Relaxed structures from a DFT study of the reaction CH3* + H* → CH4(g) (recombinative desorption) at two neighbouring top atoms (Ga-CH3 and Ga-H) on otherwise H-covered GaN(0001), with one Al atom in the nearest like top site that isn't bonded to the site

They can include metastable forms and reference structures, such as a clean host or a free molecule. Learned potentials proposed many of the starting structures, and made any amorphous part.

A slab (AlB3CF9Ga47H20N48), relaxed in r2SCAN+rVV10 with the first 45 atoms held:
129
Lattice="11.0051 0 0 -5.5026 9.5307 0 0 0 27.5" pbc="T T F"
F 3.091 1.156 6
F 8.459 2.099 6
F -0.544 3.099 6
F -2.412 4.332 6
F 2.956 5.276 6
F 4.958 6.276 6
F 3.091 7.509 6
F -2.546 8.453 6
F -0.544 9.453 6
B 3.668 0 6.457
B -1.834 3.177 6.457
B 3.668 6.354 6.457
H 9.171 0 6.987
H 0.917 1.588 6.987
H 6.42 1.588 6.987
H 3.668 3.177 6.987
H 0.917 4.765 6.987
H 6.42 4.765 6.987
H -1.834 6.354 6.987
H -4.585 7.942 6.987
H 0.917 7.942 6.987
N 3.668 0 7.997
N 9.171 0 7.997
N 0.917 1.588 7.997
N 6.42 1.588 7.997
N -1.834 3.177 7.997
N 3.668 3.177 7.997
N 0.917 4.765 7.997
N 6.42 4.765 7.997
N -1.834 6.354 7.997
N 3.668 6.354 7.997
N -4.585 7.942 7.997
N 0.917 7.942 7.997
Ga 1.834 0 8.635
Ga 7.337 0 8.635
Ga -0.917 1.588 8.635
Ga 4.586 1.588 8.635
Ga 1.834 3.177 8.635
Ga 7.337 3.177 8.635
Ga -0.917 4.765 8.635
Ga 4.585 4.765 8.635
Ga -3.668 6.354 8.635
Ga 1.834 6.354 8.635
Ga -0.917 7.942 8.635
Ga 4.585 7.942 8.635
N 1.83 0 10.58
N 7.337 -0.001 10.565
N -0.914 1.585 10.58
N 4.586 1.593 10.579
N 1.834 3.177 10.567
N 7.332 3.177 10.579
N -0.915 4.769 10.58
N 4.587 4.761 10.58
N -3.668 6.354 10.566
N 1.83 6.353 10.58
N -0.915 7.939 10.58
N 4.588 7.945 10.579
Ga 3.669 0.001 11.225
Ga 9.17 0 11.224
Ga 0.919 1.59 11.228
Ga 6.419 1.587 11.223
Ga -1.834 3.177 11.222
Ga 3.667 3.177 11.228
Ga 0.918 4.764 11.228
Ga 6.419 4.767 11.225
Ga -1.835 6.354 11.225
Ga 3.668 6.353 11.225
Ga -4.585 7.942 11.226
Ga 0.918 7.942 11.225
N 3.669 0.001 13.19
N 9.164 -0.001 13.159
N 0.921 1.595 13.164
N 6.422 1.582 13.157
N -1.835 3.177 13.185
N 3.662 3.177 13.166
N 0.92 4.758 13.165
N 6.422 4.772 13.161
N -1.84 6.355 13.16
N 3.669 6.353 13.188
N -4.582 7.939 13.162
N 0.921 7.946 13.161
Ga 1.809 0.001 13.808
Ga -0.904 1.564 13.803
Ga 4.598 1.613 13.807
Ga 7.309 3.178 13.797
Ga 4.599 4.742 13.811
Ga -0.905 4.788 13.804
Ga 1.807 6.353 13.806
Ga -0.903 7.919 13.806
Ga 4.599 7.965 13.804
Ga 1.836 9.527 13.85
Ga 1.835 3.177 13.863
Ga -3.668 6.355 13.851
N 1.819 0.004 15.768
N 7.32 0.028 15.762
N 4.633 1.607 15.773
N 10.095 1.567 15.759
N 7.296 3.147 15.76
N 1.838 3.176 15.774
N 4.6 4.746 15.769
N -0.915 4.781 15.761
N -3.668 6.353 15.759
N 1.81 6.357 15.765
N -0.904 7.922 15.764
N 4.595 7.967 15.761
Ga 3.679 0.007 16.044
Ga 9.159 3.172 16.039
Ga 3.669 6.355 16.042
Al 6.435 1.568 16.436
Ga 9.137 0.003 16.52
Ga 0.922 1.61 16.519
Ga 0.923 4.745 16.517
Ga 6.436 4.783 16.514
Ga -1.86 6.355 16.519
Ga -4.573 7.921 16.518
Ga 0.931 7.973 16.52
Ga 3.652 3.175 16.553
H 6.465 1.57 18.025
H 0.869 1.568 18.064
H 0.875 4.785 18.063
H 6.458 4.775 18.06
H -1.829 6.358 18.066
H 0.925 7.932 18.066
H 6.416 7.944 18.065
H 3.676 9.517 18.065
C 3.688 3.186 18.51
H 3.125 2.342 18.913
H 4.711 3.127 18.877
H 3.227 4.096 18.899

A slab (AlB3F9Ga47H16N48), relaxed in r2SCAN+rVV10 with the first 45 atoms held:
124
Lattice="11.0051 0 0 -5.5026 9.5307 0 0 0 27.5" pbc="T T F"
F 3.091 1.156 6
F 8.459 2.099 6
F -0.544 3.099 6
F -2.412 4.332 6
F 2.956 5.276 6
F 4.958 6.276 6
F 3.091 7.509 6
F -2.546 8.453 6
F -0.544 9.453 6
B 3.668 0 6.457
B -1.834 3.177 6.457
B 3.668 6.354 6.457
H 9.171 0 6.987
H 0.917 1.588 6.987
H 6.42 1.588 6.987
H 3.668 3.177 6.987
H 0.917 4.765 6.987
H 6.42 4.765 6.987
H -1.834 6.354 6.987
H -4.585 7.942 6.987
H 0.917 7.942 6.987
N 3.668 0 7.997
N 9.171 0 7.997
N 0.917 1.588 7.997
N 6.42 1.588 7.997
N -1.834 3.177 7.997
N 3.668 3.177 7.997
N 0.917 4.765 7.997
N 6.42 4.765 7.997
N -1.834 6.354 7.997
N 3.668 6.354 7.997
N -4.585 7.942 7.997
N 0.917 7.942 7.997
Ga 1.834 0 8.635
Ga 7.337 0 8.635
Ga -0.917 1.588 8.635
Ga 4.586 1.588 8.635
Ga 1.834 3.177 8.635
Ga 7.337 3.177 8.635
Ga -0.917 4.765 8.635
Ga 4.585 4.765 8.635
Ga -3.668 6.354 8.635
Ga 1.834 6.354 8.635
Ga -0.917 7.942 8.635
Ga 4.585 7.942 8.635
N 7.338 0 10.565
N -0.916 1.585 10.577
N 4.588 1.593 10.583
N 1.834 3.177 10.57
N 7.336 3.177 10.58
N -0.919 4.769 10.577
N 4.588 4.761 10.585
N -3.667 6.353 10.565
N 1.829 6.357 10.578
N -0.914 7.937 10.578
N 4.587 7.948 10.578
N -3.674 9.529 10.577
Ga 9.171 0.003 11.232
Ga 0.913 1.584 11.228
Ga 6.427 1.588 11.221
Ga -1.83 3.174 11.232
Ga 3.666 3.176 11.228
Ga 0.911 4.77 11.219
Ga 6.427 4.766 11.224
Ga -1.835 6.354 11.231
Ga 3.667 6.359 11.219
Ga 0.917 7.947 11.229
Ga 6.42 7.94 11.227
Ga -1.838 9.525 11.218
N 9.167 0.001 13.165
N 0.913 1.586 13.158
N 6.436 1.583 13.159
N -1.828 3.174 13.194
N 3.663 3.174 13.185
N 0.904 4.772 13.15
N 6.432 4.77 13.165
N -1.841 6.358 13.167
N 3.665 6.356 13.187
N 6.421 7.933 13.156
N 0.92 7.953 13.164
N -1.837 9.524 13.179
Ga 4.611 1.577 13.756
Ga 1.787 3.179 13.826
Ga 7.325 3.177 13.815
Ga -0.914 4.789 13.818
Ga 4.612 4.765 13.77
Ga 1.8 6.356 13.806
Ga -0.904 7.921 13.819
Ga 4.603 7.972 13.806
Ga -3.701 9.529 13.833
Ga -0.897 1.558 13.857
Ga -3.665 6.362 13.862
Ga 1.846 9.526 13.864
N 1.81 3.22 15.745
N 7.313 0.037 15.775
N 4.636 1.588 15.77
N 10.103 1.555 15.801
N 7.307 3.152 15.778
N -0.912 4.784 15.776
N 4.609 4.758 15.786
N 7.336 6.337 15.768
N 1.805 6.376 15.759
N -0.897 7.928 15.775
N 4.595 7.961 15.758
N -3.689 9.503 15.762
Ga 3.654 6.376 16.045
Ga -1.817 3.154 16.077
Ga 3.626 3.159 16.09
Ga -1.861 9.517 16.087
Ga 9.151 0.011 16.535
Al 6.451 1.577 16.451
Ga 0.92 4.769 16.53
Ga 6.466 4.777 16.539
Ga -1.857 6.358 16.527
Ga -4.572 7.925 16.524
Ga 0.931 7.985 16.533
Ga 0.98 1.592 16.9
H 6.375 1.612 18.039
H 6.4 4.747 18.084
H 0.945 4.848 18.073
H -1.835 6.362 18.074
H 0.928 7.931 18.077
H 6.383 7.873 18.069
H 3.625 9.44 18.078

A slab (AlB3F9Ga47H16N48), relaxed in r2SCAN+rVV10 with the first 45 atoms held:
124
Lattice="11.0051 0 0 -5.5026 9.5307 0 0 0 27.5" pbc="T T F"
F 3.091 1.156 6
F 8.459 2.099 6
F -0.544 3.099 6
F -2.412 4.332 6
F 2.956 5.276 6
F 4.958 6.276 6
F 3.091 7.509 6
F -2.546 8.453 6
F -0.544 9.453 6
B 3.668 0 6.457
B -1.834 3.177 6.457
B 3.668 6.354 6.457
H 9.171 0 6.987
H 0.917 1.588 6.987
H 6.42 1.588 6.987
H 3.668 3.177 6.987
H 0.917 4.765 6.987
H 6.42 4.765 6.987
H -1.834 6.354 6.987
H -4.585 7.942 6.987
H 0.917 7.942 6.987
N 3.668 0 7.997
N 9.171 0 7.997
N 0.917 1.588 7.997
N 6.42 1.588 7.997
N -1.834 3.177 7.997
N 3.668 3.177 7.997
N 0.917 4.765 7.997
N 6.42 4.765 7.997
N -1.834 6.354 7.997
N 3.668 6.354 7.997
N -4.585 7.942 7.997
N 0.917 7.942 7.997
Ga 1.834 0 8.635
Ga 7.337 0 8.635
Ga -0.917 1.588 8.635
Ga 4.586 1.588 8.635
Ga 1.834 3.177 8.635
Ga 7.337 3.177 8.635
Ga -0.917 4.765 8.635
Ga 4.585 4.765 8.635
Ga -3.668 6.354 8.635
Ga 1.834 6.354 8.635
Ga -0.917 7.942 8.635
Ga 4.585 7.942 8.635
N 7.342 0.001 10.568
N 4.591 1.591 10.577
N 10.087 1.583 10.579
N 1.833 3.179 10.566
N 7.334 3.18 10.584
N -0.925 4.769 10.576
N 4.59 4.764 10.579
N 1.835 6.362 10.577
N 7.333 6.351 10.569
N -0.913 7.935 10.578
N 4.584 7.946 10.585
N -3.673 9.526 10.577
Ga 9.173 0.002 11.24
Ga 0.914 1.584 11.217
Ga 6.426 1.588 11.225
Ga -1.832 3.173 11.233
Ga 3.673 3.178 11.216
Ga 0.909 4.779 11.204
Ga 6.418 4.765 11.239
Ga -1.84 6.355 11.23
Ga 3.671 6.351 11.232
Ga 0.919 7.948 11.229
Ga 6.417 7.937 11.228
Ga -1.833 9.527 11.217
N 0.9 4.793 13.126
N 9.176 0.004 13.184
N 0.922 1.588 13.15
N 6.432 1.583 13.158
N -1.824 3.167 13.205
N 3.666 3.173 13.15
N 6.414 4.763 13.184
N 3.672 6.34 13.204
N -1.85 6.359 13.167
N 6.418 7.93 13.163
N 0.921 7.959 13.167
N -1.831 9.526 13.176
Ga -0.879 1.562 13.846
Ga 4.601 1.601 13.785
Ga 1.817 3.205 13.769
Ga 7.318 3.174 13.815
Ga 4.59 4.722 13.842
Ga -0.911 4.794 13.805
Ga 1.805 6.362 13.803
Ga -0.905 7.922 13.816
Ga 4.599 7.957 13.82
Ga -3.688 9.524 13.794
Ga 7.345 0.003 13.866
Ga 7.329 6.352 13.866
N 4.645 1.588 15.745
N 1.791 3.26 15.654
N -3.676 9.509 15.747
N 7.339 0.042 15.781
N -0.839 1.567 15.847
N 7.319 3.141 15.779
N 4.565 4.688 15.846
N -0.928 4.795 15.76
N 7.317 6.337 15.777
N 1.806 6.381 15.756
N -0.903 7.921 15.776
N 4.589 7.945 15.777
Ga 3.678 0.002 16.087
Ga -1.819 3.166 16.066
Ga 3.659 6.331 16.064
Al 6.437 1.575 16.444
Ga 1.089 1.652 16.529
Ga 3.539 3.06 16.506
Ga 0.908 4.782 16.492
Ga 6.431 4.758 16.548
Ga -1.872 6.356 16.527
Ga 6.425 7.916 16.524
Ga 0.935 7.984 16.528
Ga 3.656 9.526 16.549
H 6.393 1.6 18.034
H 0.902 4.797 18.038
H 6.453 4.746 18.095
H -1.839 6.355 18.074
H 0.93 7.937 18.073
H -4.586 7.968 18.071
H 3.676 9.482 18.095

A slab (AlB3F9Ga47H16N48), relaxed in r2SCAN+rVV10 with the first 45 atoms held:
124
Lattice="11.0051 0 0 -5.5026 9.5307 0 0 0 27.5" pbc="T T F"
F 3.091 1.156 6
F 8.459 2.099 6
F -0.544 3.099 6
F -2.412 4.332 6
F 2.956 5.276 6
F 4.958 6.276 6
F 3.091 7.509 6
F -2.546 8.453 6
F -0.544 9.453 6
B 3.668 0 6.457
B -1.834 3.177 6.457
B 3.668 6.354 6.457
H 9.171 0 6.987
H 0.917 1.588 6.987
H 6.42 1.588 6.987
H 3.668 3.177 6.987
H 0.917 4.765 6.987
H 6.42 4.765 6.987
H -1.834 6.354 6.987
H -4.585 7.942 6.987
H 0.917 7.942 6.987
N 3.668 0 7.997
N 9.171 0 7.997
N 0.917 1.588 7.997
N 6.42 1.588 7.997
N -1.834 3.177 7.997
N 3.668 3.177 7.997
N 0.917 4.765 7.997
N 6.42 4.765 7.997
N -1.834 6.354 7.997
N 3.668 6.354 7.997
N -4.585 7.942 7.997
N 0.917 7.942 7.997
Ga 1.834 0 8.635
Ga 7.337 0 8.635
Ga -0.917 1.588 8.635
Ga 4.586 1.588 8.635
Ga 1.834 3.177 8.635
Ga 7.337 3.177 8.635
Ga -0.917 4.765 8.635
Ga 4.585 4.765 8.635
Ga -3.668 6.354 8.635
Ga 1.834 6.354 8.635
Ga -0.917 7.942 8.635
Ga 4.585 7.942 8.635
N 7.338 0 10.565
N -0.915 1.584 10.58
N 4.588 1.592 10.578
N 1.834 3.177 10.566
N 7.333 3.178 10.58
N -0.918 4.769 10.578
N 4.588 4.762 10.579
N -3.669 6.353 10.566
N 1.831 6.356 10.579
N -0.914 7.938 10.579
N 4.587 7.946 10.58
N -3.673 9.529 10.579
Ga 9.17 0 11.23
Ga 0.917 1.588 11.225
Ga 6.422 1.587 11.224
Ga -1.833 3.176 11.226
Ga 3.669 3.178 11.224
Ga 0.915 4.769 11.221
Ga 6.42 4.766 11.229
Ga -1.836 6.354 11.229
Ga 3.669 6.353 11.226
Ga 0.918 7.945 11.228
Ga 6.419 7.94 11.228
Ga -1.834 9.529 11.222
N 9.167 0 13.167
N 0.921 1.592 13.162
N 6.427 1.583 13.157
N -1.831 3.175 13.192
N 3.664 3.176 13.161
N 0.914 4.769 13.153
N 6.422 4.769 13.166
N -1.843 6.356 13.165
N 3.668 6.35 13.191
N 6.421 7.935 13.163
N 0.92 7.951 13.164
N -1.833 9.529 13.184
Ga -0.9 1.563 13.816
Ga 4.6 1.608 13.796
Ga 1.829 3.186 13.832
Ga 7.313 3.177 13.806
Ga 4.598 4.739 13.815
Ga -0.906 4.79 13.809
Ga 1.806 6.356 13.807
Ga -0.904 7.92 13.812
Ga 4.598 7.963 13.811
Ga -3.692 9.527 13.804
Ga 7.34 -0.001 13.859
Ga 7.335 6.353 13.86
N 1.823 3.205 15.741
N 7.324 0.033 15.772
N -0.899 1.564 15.787
N 4.64 1.596 15.76
N 7.304 3.147 15.769
N 4.597 4.737 15.785
N -0.916 4.786 15.767
N 7.332 6.346 15.769
N 1.807 6.366 15.763
N -0.904 7.92 15.77
N 4.591 7.961 15.768
N -3.68 9.519 15.765
Ga 3.679 0.004 16.061
Ga 9.167 3.173 16.053
Ga 3.664 6.349 16.052
Al 6.435 1.573 16.445
Ga 0.965 1.618 16.533
Ga 3.628 3.146 16.533
Ga 0.921 4.759 16.521
Ga 6.435 4.774 16.531
Ga -1.863 6.356 16.526
Ga 6.427 7.915 16.524
Ga 0.931 7.977 16.526
Ga 3.638 9.528 16.533
H 6.424 1.588 18.035
H 0.898 4.799 18.067
H 6.441 4.758 18.078
H -1.832 6.358 18.072
H 0.925 7.933 18.071
H 6.41 7.941 18.071
H 3.673 9.502 18.079
